Relaxed surfaces of Cs4Si4Se7Te3 (Cc)

Miller indices refer to the conventional cell with roughly a = 16.8 Å, b = 16.8 Å, c = 9.9 Å, beta = 108.3°. A slab's termination, or an adsorbate's site, needn't be the most stable one. Unless it was free, the lattice is the bulk crystal's, which may come from another functional.

A (100) slab (16 Cs, 28 Se, 16 Si and 12 Te atoms), relaxed in r2SCAN+rVV10 with the first 28 atoms held:
72
Lattice="9.9802 0 0 0 16.6492 0 0 0 30.8622" pbc="T T F"
Si 6.595 4.869 12.419
Si 1.605 11.78 12.419
Si 4.146 2.212 13.07
Si 9.136 14.437 13.07
Te 8.394 6.216 13.305
Te 3.404 10.433 13.305
Cs 2.008 6.939 13.551
Cs 6.998 9.71 13.551
Cs 9.517 2.374 13.836
Cs 4.527 14.275 13.836
Se 5.698 3.588 14.094
Se 0.708 13.061 14.094
Te 3.025 0.949 14.79
Te 8.015 15.7 14.79
Te 4.776 7.419 16.072
Te 9.766 9.231 16.072
Se 2.005 4.791 16.696
Se 6.995 11.858 16.696
Cs 8.211 5.963 17.102
Cs 3.221 10.686 17.102
Cs 5.937 1.207 17.286
Cs 0.947 15.442 17.286
Se 9.446 2.23 17.525
Se 4.456 14.419 17.525
Si 3.592 6.13 17.73
Si 8.583 10.519 17.73
Si 1.092 3.456 18.327
Si 6.083 13.193 18.327
Te 7.09 1.077 8.043
Te 2.1 15.572 8.043
Se 4.371 3.643 8.82
Se 9.361 13.006 8.82
Cs 0.741 2.246 9.096
Cs 5.731 14.404 9.096
Cs 8.361 7.101 9.557
Cs 3.371 9.548 9.557
Se 1.858 6.188 9.708
Se 6.849 10.461 9.708
Si 5.962 2.263 9.789
Si 0.972 14.387 9.789
Si 3.467 4.918 10.482
Si 8.458 11.732 10.482
Se 7.576 3.603 10.776
Se 2.586 13.046 10.776
Se 5.058 0.887 11.422
Se 0.068 15.763 11.422
Se 5.049 6.304 11.47
Se 0.059 10.345 11.47
Se 2.529 3.592 12.129
Se 7.519 13.057 12.129
Se 5.185 4.707 18.652
Se 0.195 11.942 18.652
Se 2.665 2.023 19.256
Se 7.655 14.626 19.256
Se 2.7 7.446 19.401
Se 7.69 9.203 19.401
Se 0.129 4.745 19.976
Se 5.119 11.905 19.976
Si 4.205 3.414 20.285
Si 9.195 13.236 20.285
Si 1.731 6.07 20.992
Si 6.721 10.579 20.992
Te 5.982 2.064 21.233
Te 0.992 14.585 21.233
Cs 9.653 1.478 21.399
Cs 4.663 15.171 21.399
Cs 6.934 6.105 21.702
Cs 1.944 10.544 21.702
Se 3.289 4.659 21.961
Se 8.279 11.99 21.961
Te 0.591 7.226 22.751
Te 5.581 9.424 22.751

A (010) slab (16 Cs, 28 Se, 16 Si and 12 Te atoms), relaxed in r2SCAN+rVV10 with the first 24 atoms held:
72
Lattice="9.9802 0 0 -4.8108 15.7647 0 0 0 31.3436" pbc="T T F"
Cs 0.637 5.641 13.31
Cs -0.463 10.258 13.298
Se -0.534 13.947 13.442
Si 5.998 6.269 13.477
Si 4.146 9.491 13.46
Te 0.819 1.844 13.564
Se 2.655 15.719 13.621
Cs 4.413 2.09 14.286
Cs -4.043 13.707 14.464
Te 3.025 11.211 14.723
Te 7.181 4.611 14.766
Se 5.082 7.897 14.829
Se 0.092 7.897 16.515
Te 2.191 4.611 16.578
Te -1.965 11.211 16.621
Cs 0.947 13.707 16.879
Cs -0.577 2.09 17.057
Se -2.336 15.719 17.722
Te 5.809 1.844 17.78
Si 1.008 6.269 17.866
Si -0.844 9.491 17.884
Se 4.456 13.947 17.902
Cs 5.627 5.641 18.034
Cs 4.527 10.258 18.046
Te 5.409 3.228 8.174
Te 4.758 12.542 8.153
Se 2.664 15.755 8.182
Cs 2.147 9.91 8.746
Cs 8.164 5.747 8.811
Se 5.052 7.793 9.423
Te -1.597 9.661 9.372
Si 6.522 1.582 9.521
Si 3.601 14.144 9.514
Se 1.808 6.08 9.636
Cs -1.777 13.416 9.725
Cs 1.966 2.469 9.756
Si 3.478 6.841 10.825
Si 6.59 8.853 10.784
Se 4.934 0.624 10.917
Se 8.073 2.608 10.929
Se 2.026 13.105 10.89
Se 5.188 15.088 10.923
Se 7.584 7.247 12.11
Se 2.544 8.523 12.112
Se 5.685 10.527 12.065
Si 9.005 0.947 12.208
Se 4.413 5.217 12.152
Si 1.094 14.739 12.21
Si 4.015 0.947 19.135
Si -3.896 14.739 19.133
Se -0.577 5.217 19.192
Se 2.593 7.247 19.234
Se -2.446 8.523 19.232
Se 0.695 10.527 19.279
Se -0.056 0.624 20.426
Se 3.083 2.608 20.415
Se 0.198 15.088 20.42
Si -1.512 6.841 20.518
Se -2.964 13.105 20.454
Si 1.6 8.853 20.56
Cs 6.956 2.469 21.587
Cs 3.213 13.416 21.619
Se 6.798 6.08 21.708
Si 1.532 1.582 21.823
Si -1.389 14.144 21.829
Se 0.062 7.793 21.921
Te 3.393 9.661 21.972
Cs 3.174 5.747 22.533
Cs -2.843 9.91 22.597
Te 0.419 3.228 23.169
Te -0.232 12.542 23.19
Se -2.326 15.755 23.161

A (110) slab (8 Cs, 14 Se, 8 Si and 6 Te atoms), relaxed in r2SCAN+rVV10 with the first 12 atoms held:
36
Lattice="9.9802 0 0 2.5847 11.4643 0 0 0 29.0561" pbc="T T F"
Se 2.548 8.465 12.589
Te 2.191 2.513 12.825
Se 5.082 6.042 14.009
Se 5.698 9.835 14.022
Si 4.146 8.132 14.225
Cs 5.627 2.163 14.574
Cs 9.517 8.776 14.67
Si 1.008 2.717 14.915
Se 9.401 1.034 15.085
Se 10.073 4.818 15.168
Te 3.025 8.397 16.342
Se 2.592 2.351 16.556
Cs 8.364 9.048 8.525
Se 11.851 8.555 9.065
Se 4.427 6.16 10.227
Se 5.066 9.92 10.236
Si 3.495 8.238 10.49
Cs 9.441 0.408 11.303
Cs 10.713 5.567 11.326
Te 7.18 3.825 11.494
Te 8.318 11.306 11.579
Se 7.606 7.564 11.694
Si 6.01 5.891 11.894
Si 6.61 9.637 11.934
Si 8.469 1.181 17.161
Si 9.133 4.931 17.278
Se 9.416 11.222 17.414
Se 7.531 3.272 17.497
Te 8.001 7.013 17.713
Cs 4.409 5.285 17.849
Cs 5.912 10.393 17.788
Si 1.603 2.514 18.639
Se 10.05 0.793 18.809
Se 10.692 4.598 18.957
Te 3.319 2.133 20.299
Cs 6.991 1.544 20.624

A (130) slab (16 Cs, 28 Se, 16 Si and 12 Te atoms), relaxed in r2SCAN+rVV10 with the first 43 atoms held:
72
Lattice="9.9802 0 0 -2.2261 25.0695 0 0 0 31.0159" pbc="T T F"
Se 7.717 24.107 12.427
Cs 5.806 20.975 12.614
Se 9.401 3.765 12.806
Si 9.136 8.218 12.973
Si 1.187 21.513 12.981
Se 3.113 0.911 13.076
Cs 4.527 8.888 13.38
Cs 0.947 12.529 13.425
Se 2.592 5.608 13.513
Te 2.37 19.521 13.646
Se 7.538 6.86 13.943
Si -0.665 24.558 14.034
Cs 6.932 0.265 14.136
Se 4.456 12.415 14.469
Si 8.488 4.859 14.607
Se 0.708 8.727 14.611
Se 0.272 22.599 14.796
Se 7.645 14.147 14.888
Cs 4.593 16.382 14.97
Si 1.605 6.721 15.263
Te 7.36 18.919 15.355
Se 6.862 3.696 15.497
Te 0.999 15.91 15.57
Te 0.44 0.691 15.797
Si 6.083 12.764 15.891
Se 0.07 5.309 16.255
Cs 3.352 3.131 16.382
Se 5.262 22.039 16.386
Si -0.8 14.626 16.546
Se 6.995 10.782 16.609
Te 3.404 7.11 16.828
Cs 0.816 19.407 17.07
Si 6.177 20.055 17.121
Se 0.187 12.662 17.213
Te 5.43 0.061 17.587
Cs 6.998 7.103 17.591
Se 5.133 13.908 17.662
Cs 3.221 10.776 17.849
Se 4.59 18.635 18.041
Si 8.583 11.313 18.216
Si 4.326 23.088 18.208
Se 8.283 15.781 18.311
Cs -0.284 23.758 18.614
Cs 3.553 22.685 8.545
Se 7.054 22.59 9.242
Se 0.275 24.312 9.663
Cs 9.585 1.48 9.779
Te 2.189 4.16 10.045
Te 5.827 1.028 10.244
Si -1.314 22.941 10.667
Se 0.088 7.169 11.16
Si 1.804 24.857 11.305
Se -0.389 20.97 11.381
Cs 5.624 4.439 11.867
Si 1.008 5.195 11.867
Se 2.79 22.901 12.038
Te 8.048 10.242 12.264
Se 7.763 20.525 18.749
Te -0.257 9.34 18.974
Se 2.716 21.718 19.153
Si 6.723 14.35 19.295
Cs 2.138 15.233 19.35
Si 3.65 19.711 19.826
Se 5.863 23.597 19.858
Se 7.666 12.398 20.021
Si 6.765 21.607 20.527
Se 1.979 18.604 20.713
Te 5.591 15.441 21.115
Cs 8.321 18.029 21.333
Se 5.222 20.148 21.466
Te -1.508 22.003 22.19
Cs 2.191 21.741 22.703
